Relaxed structures from a DFT study of interstitial Cl in GaAl7N8 (Cm)

They can include metastable forms and reference structures, such as a clean host or a free molecule. Learned potentials proposed many of the starting structures, and made any amorphous part.

A periodic cell (Al28ClGa4N32, charge -1), relaxed in r2SCAN:
65
Lattice="-5.0094 -6.2314 -5.3961 5.0094 -6.2314 5.3961 -5.0098 -6.2314 5.3975" pbc="T T T"
Al -4.985 -7.822 -2.766
Al -7.52 -9.364 -1.799
N -4.392 -9.362 -1.84
Al -2.499 -9.366 -1.767
N -4.413 -6.253 -1.807
Al -2.516 -6.216 -1.782
N -6.863 -12.387 -0.043
Al -5.009 -12.397 -0.024
N -6.968 -9.366 0
Ga -5.019 -9.364 -0.009
N -1.906 -9.364 0.033
Al -0.003 -9.364 0.012
Al -5.011 -6.33 -0.023
N -1.969 -6.183 0.025
Cl -0.896 -3.131 0.778
Al -7.526 -10.916 0.89
N -4.387 -10.921 0.929
Al -2.506 -10.946 0.89
N 0.605 -10.906 0.875
N -4.388 -7.807 0.929
Al -2.507 -7.782 0.89
N 0.604 -7.819 0.875
Al -2.705 -4.669 0.902
Al -0.042 -10.99 2.623
Al -0.042 -7.741 2.624
Al 0.024 -4.672 2.633
N -1.959 -14.02 2.702
N -1.91 -10.988 2.661
N -6.924 -10.892 2.7
Al -4.992 -10.881 2.726
Al -4.993 -7.846 2.726
N -1.91 -7.741 2.66
N -1.959 -4.708 2.703
N -6.87 -14.024 2.83
Al -5.012 -14.008 2.8
N 0.359 -9.365 3.328
Al -2.331 -9.365 3.465
Al 2.284 -9.363 3.505
N -4.405 -15.595 3.616
Al -2.512 -12.49 3.605
N -4.396 -12.433 3.588
N -4.253 -9.364 3.576
N -4.395 -6.294 3.588
Al 2.493 -6.281 3.614
Al -2.511 -6.24 3.605
N 0.597 -6.244 3.587
Ga 0.093 -9.363 5.335
N 1.986 -9.364 5.285
N -1.855 -12.572 5.355
Ga -4.984 -12.407 5.418
Al -3.975 -9.365 5.448
N -2.003 -9.364 5.389
Ga -4.982 -6.318 5.419
N 3.042 -6.312 5.42
Al -2.518 -14.046 6.284
Al 2.305 -7.826 6.296
N -4.041 -11.063 6.39
Al -2.193 -11.053 6.379
N 0.357 -11.068 6.394
N -4.039 -7.665 6.387
Al -2.19 -7.675 6.38
N 0.356 -7.659 6.393
N -1.915 -14.067 8.094
Al -0.002 -10.951 8.197
N -1.861 -10.937 8.224

A periodic cell (Al28ClGa4N32, charge +1), relaxed in r2SCAN:
65
Lattice="-5.0094 -6.2314 -5.3961 5.0094 -6.2314 5.3961 -5.0098 -6.2314 5.3975" pbc="T T T"
Al -4.99 -7.809 -2.726
Al -7.519 -9.367 -1.801
N -4.401 -9.36 -1.844
Al -2.506 -9.36 -1.774
N -4.416 -6.248 -1.8
Al -2.519 -6.222 -1.771
N -6.886 -12.414 0
Al -5.019 -12.416 -0.009
N -6.963 -9.354 -0.005
Ga -5.016 -9.359 -0.001
N -1.901 -9.368 0.018
Al 0.005 -9.36 0.014
Al -5.026 -6.305 -0.023
N -1.988 -6.248 0.029
Ga 0.009 -6.236 0.017
Ga 0.013 -0.037 0.02
Cl -1.025 -3.595 0.31
Al -7.512 -10.896 0.903
N -4.389 -10.934 0.93
Al -2.502 -10.919 0.893
N 0.62 -10.886 0.915
N -4.396 -7.781 0.923
Al -2.512 -7.821 0.898
N 0.619 -7.833 0.918
Al -2.729 -4.822 1.004
N 0.827 -4.731 0.975
N 0.8 -1.514 0.963
N -1.91 -14.048 2.668
N -1.878 -10.969 2.668
Al -0.009 -10.96 2.67
N -6.915 -10.887 2.725
Al -4.984 -10.883 2.722
Al -4.988 -7.816 2.709
N -1.879 -7.754 2.671
Al -0.015 -7.756 2.672
N -1.937 -4.709 2.719
Al 0.016 -4.691 2.701
N -6.89 -14.016 2.792
Al -5.024 -14.017 2.778
Al -2.353 -9.361 3.447
N 0.469 -9.356 3.513
N -4.24 -9.339 3.523
Al 2.353 -9.337 3.474
N -4.409 -15.587 3.611
N -4.386 -12.45 3.58
Al -2.492 -12.485 3.597
N -4.388 -6.263 3.58
Al -2.499 -6.252 3.626
Al 2.499 -6.262 3.616
N 0.602 -6.245 3.607
N -1.883 -12.528 5.373
Al -4.005 -9.297 5.368
N -2.054 -9.345 5.397
Ga -0.012 -9.349 5.398
N 2.418 -9.269 5.351
N 3.053 -6.266 5.413
Al -2.503 -14.041 6.289
Al -2.309 -11.022 6.373
N 0.422 -10.991 6.354
Al -2.334 -7.668 6.396
N 0.447 -7.722 6.356
Al 2.328 -7.689 6.361
N -1.901 -14.042 8.097
N -1.882 -10.928 8.18
Al -0.02 -10.928 8.183

A periodic cell (Al28ClGa4N32, atomic moments summing to 0.8 μB), relaxed in r2SCAN:
65
Lattice="-5.0094 -6.2314 -5.3961 5.0094 -6.2314 5.3961 -5.0098 -6.2314 5.3975" pbc="T T T"
Al -4.985 -7.809 -2.739
Al -7.511 -9.364 -1.804
N -4.4 -9.364 -1.85
Al -2.503 -9.364 -1.77
N -4.409 -6.249 -1.797
Al -2.511 -6.22 -1.778
N -6.874 -12.4 -0.032
Al -5.016 -12.403 -0.018
N -6.962 -9.364 -0.004
Ga -5.013 -9.364 -0.007
N -1.902 -9.364 0.026
Al 0.003 -9.364 0.011
Al -5.016 -6.324 -0.018
N -1.965 -6.196 0.023
Ga 0.025 -6.19 0.026
Cl -0.987 -3.132 0.539
Al -7.52 -10.91 0.891
N -4.385 -10.929 0.929
Al -2.501 -10.935 0.891
N 0.611 -10.9 0.897
N -4.384 -7.798 0.928
Al -2.5 -7.792 0.891
N 0.611 -7.829 0.897
Al -2.708 -4.725 0.926
N 0.913 -4.791 0.993
N 0.912 -1.473 0.992
Al -0.028 -10.981 2.649
Al -0.027 -7.747 2.649
N -1.937 -14.029 2.685
N -1.892 -10.98 2.665
N -6.913 -10.895 2.704
Al -4.981 -10.888 2.723
Al -4.982 -7.839 2.723
N -1.892 -7.748 2.665
N -1.937 -4.699 2.684
Al 0.025 -4.688 2.657
N -6.876 -14.023 2.816
Al -5.016 -14.015 2.798
N 0.405 -9.364 3.427
Al -2.345 -9.364 3.456
Al 2.321 -9.363 3.472
N -4.399 -15.595 3.613
Al -2.501 -12.49 3.602
N -4.388 -12.445 3.588
N -4.241 -9.363 3.555
N -4.387 -6.282 3.587
Al 2.498 -6.276 3.618
Al -2.501 -6.238 3.602
N 0.601 -6.248 3.599
N 2.053 -9.363 5.291
N -1.864 -12.56 5.364
Al -3.984 -9.364 5.421
N -2.025 -9.364 5.398
Ga 0.019 -9.365 5.383
Ga -4.986 -6.307 5.422
N 3.044 -6.3 5.42
Al -2.51 -14.05 6.286
Al 2.301 -7.771 6.323
Al -2.247 -11.055 6.387
N 0.384 -11.04 6.38
Al -2.247 -7.674 6.387
N 0.383 -7.688 6.38
N -1.904 -14.063 8.1
N -1.866 -10.936 8.212
Al -0.007 -10.944 8.194

A periodic cell (Al28ClGa4N32, charge +1), relaxed in r2SCAN:
65
Lattice="-5.0094 -6.2314 -5.3961 5.0094 -6.2314 5.3961 -5.0098 -6.2314 5.3975" pbc="T T T"
Al -5.044 -7.739 -2.75
Al -2.725 -9.351 -1.994
N -4.582 -9.351 -1.902
Al -7.355 -9.35 -1.935
Al -2.536 -6.262 -1.796
N -4.429 -6.237 -1.805
Cl -1.049 -9.344 -0.558
N -1.983 -12.414 0.007
Ga -0.01 -12.413 0.006
N -7.077 -9.351 0.011
Ga -5.032 -9.349 0.001
N -1.984 -6.286 0.007
Ga -0.01 -6.29 0.007
N -1.917 -3.119 0.006
Al -0.015 -3.12 -0.007
N -2.612 -9.349 0.108
Al -2.516 -4.681 0.875
N 0.587 -4.657 0.886
N 0.585 -1.582 0.886
Al -7.359 -11.038 0.989
N -4.579 -10.981 0.955
Al -2.696 -11 0.99
N 0.778 -10.944 0.981
N 0.782 -7.758 0.982
N -4.58 -7.717 0.955
Al -2.698 -7.699 0.993
N -6.962 -14.027 2.646
Al -0.035 -4.731 2.646
Al -5.006 -14.034 2.675
N -1.897 -13.975 2.651
N -1.915 -10.907 2.681
Al 0.006 -10.904 2.683
N -1.914 -7.792 2.681
Al 0.008 -7.798 2.682
N -1.898 -4.726 2.651
N -6.905 -10.924 2.784
Al -5.041 -10.921 2.771
Al -5.041 -7.778 2.772
N -4.223 -15.58 3.503
N 0.601 -9.351 3.549
N -4.404 -12.493 3.566
Al -2.509 -12.468 3.587
Al 2.491 -9.35 3.615
N -4.417 -9.35 3.594
Al -2.518 -9.349 3.575
N -4.404 -6.206 3.565
Al -2.509 -6.232 3.588
N 0.579 -6.232 3.592
Al 2.472 -6.206 3.6
N -1.9 -12.42 5.359
Al -0.029 -12.419 5.367
N -1.973 -9.35 5.368
Ga -0.025 -9.35 5.38
N -1.899 -6.28 5.36
Al -0.027 -6.28 5.368
Al -4.02 -15.583 5.461
Al -2.537 -10.903 6.248
Al -2.538 -7.797 6.248
N 0.605 -10.932 6.295
N 0.605 -7.768 6.296
Al 2.493 -7.787 6.27
Al -2.348 -13.895 6.385
N -1.95 -10.904 8.043
Al 0.005 -10.895 8.072
N -1.895 -14.007 8.182

A periodic cell (Al28ClGa4N32, atomic moments summing to 0.8 μB), relaxed in r2SCAN:
65
Lattice="-5.0094 -6.2314 -5.3961 5.0094 -6.2314 5.3961 -5.0098 -6.2314 5.3975" pbc="T T T"
Al -5.015 -7.718 -2.781
Al -7.282 -9.344 -1.977
N -4.593 -9.331 -1.972
Al -2.676 -9.348 -1.875
N -4.409 -6.209 -1.838
Al -2.515 -6.241 -1.811
Cl -0.985 -8.867 -0.313
N -1.959 -12.408 -0.004
N -2.947 -9.429 0.032
N -7.032 -9.337 -0.021
Ga -4.984 -9.346 -0.023
N -1.991 -6.241 -0.001
N -1.895 -3.1 -0.004
N 0.797 -10.904 0.93
Al -2.695 -7.756 0.919
Al -2.505 -4.662 0.866
N 0.63 -4.632 0.871
N 0.609 -1.554 0.856
Al -7.328 -11.013 0.954
N -4.623 -11.03 0.971
Al -2.707 -10.993 0.953
N -4.617 -7.661 0.952
N 0.905 -7.701 0.994
N -6.948 -14.025 2.645
N -1.866 -13.938 2.633
N -1.901 -10.888 2.644
Al 0.026 -10.877 2.636
N -1.894 -7.798 2.633
Al 0.047 -7.781 2.646
N -1.853 -4.738 2.624
Al 0 -4.717 2.621
Al -4.98 -14.058 2.691
N -6.9 -10.902 2.765
Al -5.036 -10.925 2.772
Al -5.013 -7.76 2.765
N -4.124 -15.594 3.428
N 0.616 -9.335 3.531
N -4.369 -6.195 3.549
N -4.385 -12.49 3.565
Al -2.489 -12.444 3.576
N -4.396 -9.345 3.578
Al -2.495 -9.34 3.552
Al 2.508 -9.331 3.602
Al -2.481 -6.236 3.551
N 0.606 -6.219 3.582
Al 2.503 -6.192 3.595
N -1.863 -12.375 5.341
Al 0 -12.381 5.342
N -1.892 -6.283 5.334
Ga -4.997 -18.618 5.38
Al -3.987 -15.552 5.368
Ga -4.989 -12.503 5.411
Al -5 -9.332 5.38
N -1.95 -9.332 5.351
Ga -0.003 -9.334 5.366
Al -0.024 -6.291 5.354
Al -2.519 -7.791 6.249
Al -2.494 -10.874 6.266
N 0.621 -10.906 6.282
N 0.623 -7.763 6.289
Al 2.512 -7.77 6.264
Al -2.251 -13.881 6.367
N -1.897 -10.866 8.085
Al 0.051 -10.867 8.074
N -1.858 -13.993 8.189

A periodic cell (Al28ClGa4N32, atomic moments summing to 0.8 μB), relaxed in r2SCAN:
65
Lattice="-5.0094 -6.2314 -5.3961 5.0094 -6.2314 5.3961 -5.0098 -6.2314 5.3975" pbc="T T T"
Al -4.977 -7.813 -2.737
Al -7.506 -9.364 -1.808
N -4.4 -9.364 -1.843
Al -2.505 -9.365 -1.763
N -4.409 -6.251 -1.795
Al -2.513 -6.216 -1.769
N -6.886 -12.394 -0.026
Al -5.025 -12.4 -0.012
N -6.963 -9.362 -0.006
Ga -5.015 -9.361 -0.002
N -1.901 -9.365 0.032
Al 0.006 -9.365 0.018
Al -5.017 -6.324 -0.016
N -1.971 -6.194 0.03
Ga 0.024 -6.183 0.036
Ga 0.024 -0.084 0.028
Cl -0.999 -3.214 0.213
Al -7.52 -10.901 0.902
N -4.388 -10.928 0.928
Al -2.503 -10.938 0.894
N 0.613 -10.905 0.899
N -4.386 -7.796 0.928
Al -2.502 -7.79 0.894
N 0.614 -7.826 0.9
Al -2.713 -4.716 0.938
N 0.914 -4.779 1.007
N 0.889 -1.505 0.991
Al -0.024 -10.984 2.649
N -1.917 -14.048 2.662
N -1.883 -10.994 2.661
N -6.917 -10.885 2.721
Al -4.971 -10.879 2.729
Al -4.97 -7.843 2.726
N -1.882 -7.734 2.662
Al -0.023 -7.744 2.65
N -1.919 -4.683 2.671
Al 0.034 -4.687 2.664
N -6.886 -14.02 2.824
Al -5.027 -14.01 2.809
Al -2.308 -9.363 3.443
N 0.386 -9.364 3.431
N -4.183 -9.36 3.522
Al 2.307 -9.357 3.513
N -4.396 -15.592 3.616
Al -2.494 -12.498 3.597
N -4.384 -12.444 3.595
N -4.381 -6.281 3.59
Al 2.498 -6.278 3.626
Al -2.494 -6.23 3.598
N 0.601 -6.248 3.608
N 1.996 -9.334 5.35
N -1.867 -12.565 5.364
Al -3.952 -9.365 5.414
N -2.018 -9.362 5.404
Ga -0.005 -9.359 5.396
N 3.043 -6.304 5.425
Al -2.508 -14.053 6.296
Al 2.287 -7.76 6.339
Al -2.241 -11.059 6.395
N 0.373 -11.045 6.389
Al -2.259 -7.668 6.396
N 0.364 -7.673 6.396
N -1.905 -14.068 8.114
N -1.866 -10.938 8.222
Al -0.009 -10.944 8.203

A periodic cell (Al56ClGa8N64, charge -1), relaxed in r2SCAN:
129
Lattice="-10.0192 -6.2314 0.0014 10.0192 -6.2314 -0.0014 -0.0004 -6.2314 10.7936" pbc="T T T"
N -1.908 -9.347 0.004
Ga -9.995 -6.25 0.025
N 8.064 -6.269 0.016
N -1.956 -6.194 0.018
Ga 0.024 -6.212 0.024
Al 0.977 -3.116 0.051
Cl -0.92 -3.116 0.817
Al -2.492 -10.918 0.904
N 0.621 -10.861 0.92
Al 2.539 -10.89 0.891
N -4.411 -7.771 0.911
Al -2.492 -7.776 0.904
N 0.62 -7.833 0.92
Al 2.539 -7.805 0.891
Al 7.345 -7.811 0.903
Al -2.674 -4.652 0.904
N 5.608 -4.692 0.909
Al -7.3 -7.652 0.97
N 5.465 -7.643 1.014
N -4.554 -4.819 1.015
N 0.914 -4.822 0.99
Al 2.719 -4.811 0.968
N 0.914 -1.409 0.99
Al -4.947 -10.912 2.732
N -1.903 -10.904 2.7
Al 0.007 -10.91 2.698
N 3.058 -10.911 2.724
Al 4.955 -10.925 2.743
Al -4.947 -7.783 2.732
N -1.903 -7.79 2.7
Al 0.007 -7.784 2.698
N 3.058 -7.784 2.724
Al 4.955 -7.77 2.743
N 8.077 -7.767 2.729
N -1.942 -4.697 2.731
Al 0.003 -4.663 2.656
Al 0.003 -1.569 2.656
N -6.822 -7.778 2.757
N 3.198 -4.685 2.756
N 0.653 -3.116 3.545
Al -2.492 -12.464 3.617
N 0.573 -12.47 3.609
Al 2.471 -12.468 3.6
Al -7.472 -9.347 3.595
N -4.378 -9.347 3.608
Al -2.487 -9.347 3.599
N 0.593 -9.347 3.576
Al 2.483 -9.347 3.607
N 5.565 -9.347 3.609
Al 7.478 -9.347 3.595
N -4.379 -6.23 3.59
Al -2.492 -6.231 3.618
N 0.573 -6.224 3.61
Al 2.471 -6.226 3.6
N 5.641 -6.234 3.588
N -1.905 -12.454 5.418
Al -0.009 -12.459 5.403
N 3.036 -12.462 5.392
Ga 4.993 -12.453 5.388
N -6.916 -9.347 5.401
Al -5.006 -9.347 5.402
N -1.964 -9.347 5.405
Ga -0.014 -9.347 5.415
N 3.094 -9.347 5.407
Al 5.006 -9.347 5.402
N 8.057 -9.347 5.397
N -1.905 -6.241 5.418
Al -0.009 -6.235 5.403
N 3.036 -6.233 5.392
Ga 4.993 -6.24 5.388
Ga -0.011 -3.115 5.367
Al -2.494 -14.015 6.304
N 0.589 -13.992 6.311
Al 2.474 -14.024 6.283
Al -7.545 -10.902 6.284
N -4.405 -10.896 6.285
Al -2.514 -10.909 6.308
N 0.605 -10.937 6.342
Al 2.495 -10.91 6.292
N 5.632 -10.869 6.312
Al 7.525 -10.911 6.303
N -4.405 -7.798 6.285
Al -2.514 -7.785 6.308
N 0.605 -7.757 6.342
Al 2.496 -7.785 6.292
N 5.632 -7.825 6.311
N 0.589 -4.702 6.311
Al 4.928 -13.989 8.028
Al -5.091 -10.937 8.029
Al -4.969 -14.002 8.083
N -1.903 -14.007 8.108
Al 0.004 -14.018 8.1
N 3.042 -13.992 8.063
Al -10.015 -10.908 8.101
N -6.977 -10.934 8.064
N -1.908 -10.873 8.101
Al -0.006 -10.876 8.133
N 3.159 -10.926 8.065
Al 5.05 -10.924 8.082
N 8.116 -10.919 8.106
N -1.908 -7.821 8.101
Al -0.006 -7.818 8.133
N 3.159 -7.769 8.065
N -4.621 -9.347 8.723
Al -2.73 -9.347 8.905
Al 2.62 -9.347 8.867
N 5.628 -9.347 8.95
Al -2.475 -15.579 8.995
N 0.593 -15.579 8.988
Al 2.524 -15.579 8.977
Al -7.522 -12.472 8.979
Al 2.497 -12.454 8.978
N 5.619 -12.479 8.971
Al 7.522 -12.498 8.999
N -4.4 -12.447 8.973
Al -2.498 -12.428 9
N 0.604 -12.45 8.961
N 0.737 -9.347 8.976
N 0.605 -6.245 8.96
N 3.155 -12.505 10.732
N -6.864 -12.421 10.733
N -3.008 -9.347 10.673
Ga -4.984 -15.578 10.783
Al 0.018 -15.578 10.791
N 3.065 -15.579 10.771
Al -4.999 -12.457 10.767
Al 5.019 -12.468 10.766
Ga -4.925 -9.347 10.757
N 2.992 -9.347 10.788

A periodic cell (Al56ClGa8N64, charge +1), relaxed in r2SCAN:
129
Lattice="-10.0192 -6.2314 0.0014 10.0192 -6.2314 -0.0014 -0.0004 -6.2314 10.7936" pbc="T T T"
N -1.921 -9.354 0.008
Al -0.006 -9.351 0.008
N 3.018 -9.343 0.002
Ga 4.968 -9.345 0.008
N -1.993 -6.258 0.031
Ga -10.01 -6.243 0.015
Ga 0.005 -6.243 0.026
N 8.059 -6.233 0.013
Cl -1.015 -3.607 0.302
Al -2.505 -10.897 0.914
N 0.598 -10.872 0.93
Al 2.493 -10.891 0.915
N -4.434 -7.762 0.933
Al -2.518 -7.822 0.924
N 0.6 -7.832 0.938
Al 2.497 -7.795 0.916
N 5.594 -4.704 0.923
Al -7.368 -7.656 0.992
N 5.507 -7.722 0.959
Al 7.361 -7.676 0.964
Al -2.709 -4.817 1.015
Al 2.677 -4.774 0.976
N -4.537 -4.741 0.969
N 0.825 -4.723 0.981
N 0.788 -1.506 0.961
Al -4.962 -10.914 2.742
N -1.91 -10.912 2.707
Al -0.004 -10.91 2.71
N 3.063 -10.911 2.724
Al -4.976 -7.792 2.746
N -1.914 -7.802 2.716
Al -0.009 -7.795 2.717
N 3.073 -7.786 2.721
Al 4.961 -7.786 2.737
N 8.125 -7.809 2.673
N -1.923 -4.703 2.729
Al 0.016 -4.684 2.711
Al 0.022 -1.567 2.681
Al 4.946 -10.916 2.75
N -6.86 -7.778 2.761
N 3.173 -4.684 2.755
N 0.635 -3.121 3.55
Al -2.473 -12.477 3.613
N 0.577 -12.474 3.609
Al 2.477 -12.463 3.623
Al -7.483 -9.351 3.615
N -4.396 -9.352 3.622
Al -2.5 -9.359 3.618
N 0.6 -9.352 3.577
N 5.584 -9.35 3.599
Al 7.491 -9.358 3.593
Al 2.488 -9.346 3.617
N 5.654 -6.25 3.574
N -4.385 -6.227 3.583
Al -2.494 -6.249 3.637
N 0.585 -6.235 3.612
Al 2.487 -6.232 3.615
Ga -5.008 -12.461 5.403
N -1.899 -12.462 5.411
Al 0.001 -12.462 5.411
N 3.048 -12.466 5.406
Ga 5.001 -12.464 5.41
N -1.956 -9.35 5.417
N -6.914 -9.345 5.414
Al -5.007 -9.348 5.416
Ga -0.004 -9.347 5.418
N 3.105 -9.346 5.41
Al 5.015 -9.346 5.405
N 8.064 -9.345 5.388
Ga 10.014 -9.344 5.388
N -1.9 -6.237 5.42
Al 0.001 -6.231 5.41
N 3.057 -6.222 5.399
Al -2.491 -14.019 6.304
N 0.6 -13.989 6.326
Al 2.488 -14.024 6.305
Al -7.528 -10.899 6.304
N -4.395 -10.876 6.332
Al -2.5 -10.913 6.314
N 0.613 -10.94 6.337
Al 2.506 -10.909 6.297
N 5.639 -10.871 6.313
Al 7.528 -10.905 6.302
N -4.398 -7.819 6.332
Al -2.502 -7.783 6.308
N 0.622 -7.75 6.324
Al 2.513 -7.777 6.291
N 5.641 -7.821 6.311
N 0.602 -4.701 6.321
Al -0.003 -17.133 8.102
Al -4.965 -13.994 8.082
N -1.909 -14.007 8.109
Al -0.006 -14.011 8.107
N 3.069 -14.012 8.096
Al 4.953 -14.003 8.084
N -6.946 -10.902 8.095
Al -5.061 -10.913 8.086
N -1.897 -10.875 8.13
Al 0.019 -10.875 8.122
N 3.165 -10.938 8.073
Al 5.053 -10.925 8.084
N 8.112 -10.908 8.104
N -1.886 -7.799 8.104
Al 0.025 -7.795 8.103
N 3.171 -7.744 8.066
Al 2.654 -9.337 8.838
N -4.516 -9.34 8.92
Al -2.654 -9.322 8.871
N 0.776 -9.324 8.916
Al -2.489 -15.576 8.997
N 0.573 -15.573 9.002
Al 2.479 -15.574 8.992
Al -7.512 -12.455 8.987
Al 2.503 -12.458 8.991
N 5.617 -12.477 8.993
Al 7.518 -12.472 8.994
N -4.408 -12.443 8.998
Al -2.509 -12.449 9.007
N 0.605 -12.444 8.979
N 5.613 -9.344 8.959
N 0.613 -6.233 8.965
N -2.552 -9.25 10.743
Ga -4.997 -15.576 10.793
Al -5.027 -12.465 10.776
N 3.125 -12.493 10.773
Al 5 -12.466 10.773
N -6.899 -12.422 10.772
Al 1.003 -9.291 10.762
N 2.971 -9.332 10.787

A periodic cell (Al56ClGa8N64, atomic moments summing to 0.8 μB), relaxed in r2SCAN:
129
Lattice="-10.0192 -6.2314 0.0014 10.0192 -6.2314 -0.0014 -0.0004 -6.2314 10.7936" pbc="T T T"
N -1.912 -9.347 0.003
Al 0.006 -9.347 -0.001
N 8.057 -6.261 0.012
N -1.962 -6.201 0.013
Ga 0.019 -6.203 0.022
Al 1.005 -3.115 0.02
Ga 0.019 -0.028 0.022
Cl -0.992 -3.116 0.541
Al -2.495 -10.909 0.905
N 0.606 -10.869 0.921
Al 2.511 -10.898 0.903
N -4.413 -7.762 0.919
Al -2.495 -7.785 0.906
N 0.606 -7.825 0.921
Al 2.511 -7.796 0.903
Al 7.34 -7.756 0.923
Al -2.68 -4.706 0.924
N 5.606 -4.7 0.917
Al -7.315 -7.659 0.981
N 5.465 -7.68 0.991
N -4.554 -4.782 0.992
N 0.883 -4.777 0.99
Al 2.705 -4.803 0.979
N 0.883 -1.453 0.989
Al -4.948 -10.911 2.738
N -1.905 -10.906 2.701
Al 0.002 -10.91 2.702
N 3.06 -10.91 2.723
Al 4.952 -10.92 2.745
Al -4.949 -7.784 2.738
N -1.905 -7.789 2.701
Al 0.002 -7.784 2.701
N 3.06 -7.784 2.723
Al 4.952 -7.775 2.745
N 8.097 -7.78 2.695
N -1.922 -4.683 2.697
Al 0.016 -4.673 2.668
Al 0.016 -1.558 2.668
N -6.826 -7.778 2.762
N 3.193 -4.685 2.761
N 0.641 -3.116 3.537
Al -2.483 -12.469 3.61
N 0.579 -12.469 3.61
Al 2.479 -12.467 3.608
Al -7.475 -9.347 3.6
N -4.38 -9.347 3.615
Al -2.488 -9.347 3.601
N 0.596 -9.347 3.571
Al 2.485 -9.347 3.611
N 5.576 -9.347 3.601
Al 7.489 -9.347 3.585
N -4.372 -6.223 3.585
Al -2.483 -6.225 3.61
N 0.579 -6.225 3.61
Al 2.479 -6.227 3.609
N 5.647 -6.24 3.583
N -1.9 -12.457 5.409
Al -0.002 -12.459 5.405
N 3.048 -12.464 5.396
Ga 5.004 -12.461 5.396
N -6.915 -9.347 5.405
Al -5.004 -9.347 5.405
N -1.957 -9.347 5.405
Ga -0.006 -9.347 5.413
N 3.102 -9.347 5.406
Al 5.014 -9.347 5.402
N 8.062 -9.347 5.385
N -1.9 -6.237 5.409
Al -0.002 -6.235 5.405
N 3.048 -6.23 5.396
Ga 5.004 -6.233 5.396
Ga -0.006 -3.115 5.372
Al -2.489 -14.017 6.298
N 0.596 -13.991 6.313
Al 2.483 -14.024 6.291
Al -7.536 -10.902 6.292
N -4.399 -10.882 6.312
Al -2.503 -10.911 6.302
N 0.614 -10.938 6.334
Al 2.506 -10.911 6.293
N 5.639 -10.871 6.31
Al 7.53 -10.908 6.297
N -4.399 -7.812 6.311
Al -2.504 -7.783 6.302
N 0.614 -7.756 6.334
Al 2.506 -7.784 6.293
N 5.639 -7.823 6.309
N 0.596 -4.702 6.313
Al -4.963 -14.001 8.081
N -1.903 -14.009 8.103
Al 0.002 -14.014 8.1
N 3.055 -14.006 8.077
Al 4.938 -13.995 8.057
N -6.964 -10.921 8.078
Al -5.081 -10.931 8.058
N -1.896 -10.876 8.103
Al 0.015 -10.876 8.122
N 3.169 -10.936 8.066
Al 5.056 -10.925 8.08
N 8.116 -10.917 8.102
N -1.896 -7.818 8.103
Al 0.014 -7.819 8.122
N 3.169 -7.759 8.066
Al 0.002 -4.68 8.1
N -4.582 -9.347 8.829
Al -2.691 -9.347 8.866
N 0.769 -9.347 8.947
Al 2.645 -9.347 8.854
Al -2.479 -15.579 8.993
N 0.582 -15.578 8.99
Al 2.496 -15.579 8.982
Al -7.518 -12.468 8.982
Al 2.502 -12.458 8.981
N 5.62 -12.48 8.982
Al 7.522 -12.489 8.993
N -4.399 -12.446 8.983
Al -2.497 -12.437 8.994
N 0.608 -12.448 8.964
N 5.625 -9.347 8.953
N 0.608 -6.247 8.964
N 3.142 -12.502 10.748
N -6.878 -12.423 10.749
N -2.941 -9.347 10.676
Ga -4.984 -15.578 10.789
N 3.03 -15.578 10.785
Ga 5.006 -15.578 10.792
Al -5.011 -12.461 10.769
Al 5.008 -12.464 10.767
N 2.995 -9.347 10.789

A periodic cell (Al28ClGa4N32, charge -1), relaxed in r2SCAN:
65
Lattice="-5.0094 -6.2314 -5.3961 5.0094 -6.2314 5.3961 -5.0098 -6.2314 5.3975" pbc="T T T"
Al -4.992 -7.67 -2.491
N -4.399 -9.329 -1.813
Al -2.491 -9.329 -1.755
N -4.353 -6.115 -1.751
Al -2.464 -6.19 -1.735
Al -2.436 -3.098 -1.71
N -6.972 -12.492 0.036
N -6.954 -9.329 0.043
N -1.874 -9.327 0.001
Al 0.009 -9.329 0.024
Ga -0.029 -12.466 0.051
N -1.967 -12.423 0.077
Ga -4.993 -9.33 0.068
N -1.968 -6.236 0.077
Ga -0.031 -6.193 0.054
N -2.085 -3.097 0.218
N -4.489 -11.094 0.713
N -4.49 -7.564 0.713
Al -7.482 -10.896 0.936
N 0.654 -10.854 0.912
N 0.653 -7.804 0.915
Al -0.317 -3.098 0.852
Al -2.623 -10.762 1.009
Al -2.625 -7.895 1.011
Al -2.597 -4.725 0.998
N 0.58 -4.695 1.15
N 0.58 -1.5 1.15
N -3.756 -9.329 2.204
Al -4.923 -10.871 2.519
Al -4.924 -7.788 2.518
N -1.768 -10.962 2.734
N -6.847 -10.871 2.733
Al 0.077 -10.875 2.687
Al 0.075 -7.783 2.689
N -1.77 -7.696 2.737
N -6.916 -13.996 2.751
Al -5.029 -13.989 2.761
N -1.895 -14.003 2.781
N -1.895 -4.653 2.78
Al 0.017 -4.757 2.906
Al -2.386 -9.33 3.471
N -4.414 -15.561 3.624
N -4.388 -12.392 3.569
Al -2.499 -12.417 3.635
N 0.667 -9.329 3.593
N -4.388 -6.266 3.566
N 0.657 -6.311 3.647
Al -2.499 -6.24 3.636
Al -2.518 -15.56 3.658
Al 2.546 -6.236 3.663
Cl -4.714 -9.329 4.314
N -1.963 -12.398 5.432
Al -0.074 -12.301 5.359
N -1.99 -9.328 5.385
Ga -0.018 -9.33 5.425
Al -0.073 -6.358 5.361
Al -2.473 -13.994 6.332
Al -2.55 -10.867 6.356
N 0.547 -10.897 6.385
Al -2.55 -7.791 6.357
N 0.546 -7.763 6.385
Al 2.412 -7.702 6.395
N -1.838 -14.019 8.129
N -1.908 -10.893 8.147
Al -0.021 -10.901 8.156
